Computed properties of LiCd2InTe3Se (Cm)

LiCd2InTe3Se was modelled from LiCd2InTe4 (I-42m; itself a constructed crystal) by replacing 25% of the Te by Se in an ordered pattern.

How was it computed?
The geometry is from HSE06 (our DFT code, 420 eV cutoff) under symmetry constraints. Values from r2SCAN (our DFT code) and the machine-learned potential PET-MAD-S 1.6+D3(BJ) follow a separate relaxation.

Computing times, on virtual CPUs of a shared AMD EPYC server
Method | k-points | One run
HSE06 (our DFT code) | 3×3×3 | 66 s on 2 CPUs
r2SCAN (our DFT code) | 6×6×6 | 3.9 min on 1 CPU
LAK (VASP) | 6×6×6 | not given
PET-MAD-S 1.6+D3(BJ) | n/a | under 1 s on 1 CPU
One run is the wall time to compute the 8-atom cell from scratch, at fixed geometry with those k-points, plus any analysis of its bands, orbitals and charges, which differs between methods. Semilocal runs correct the energies, forces and stresses of HSE06 (our DFT code) for a coarse k-mesh, and a single run's time leaves them out.

Spin-orbit coupling is left out of the properties listed below, though the crystal holds Te. The HSE06 k-mesh is coarse, which can put its gap about 0.05 eV off.

What does the calculation predict?
Band gap (eV): HSE06 gives 1.86, r2SCAN gives 1.50
Formation energy (eV/atom): HSE06 gives −0.730, r2SCAN gives −0.728, PET-MAD-S 1.6+D3(BJ) gives −0.720
Volume per atom (Å³): HSE06 gives 32.48, r2SCAN gives 32.49, PET-MAD-S 1.6+D3(BJ) gives 31.64
Bulk modulus (GPa): PET-MAD-S 1.6+D3(BJ) gives 35

In HSE06 the gap is direct. PBEsol in our DFT code disagrees on the band gap, giving 1.01 eV.

What is known of its stability?
At 0 K, HSE06 finds no imaginary vibration at the zone centre. Its HSE06 energy of mixing from LiCd2InTe4 and LiCd2InSe4 in the I-42m structure is +6 meV/atom.

Where are the atoms?
The crystal is monoclinic (Cm). Its primitive cell in extended XYZ format, in Å:
8
Lattice="-3.1921 3.1921 6.2939 3.2421 -3.2421 6.3444 3.1708 3.2207 -6.3191" pbc="T T T"
Li -3.068 3.068 6.418
Cd 3.146 -0.068 3.116
Cd 0.046 3.267 3.091
In -0.04 0.04 6.339
Se -1.562 1.562 7.844
Te 1.637 1.644 4.785
Te 1.639 -1.639 7.832
Te 1.527 1.584 -1.535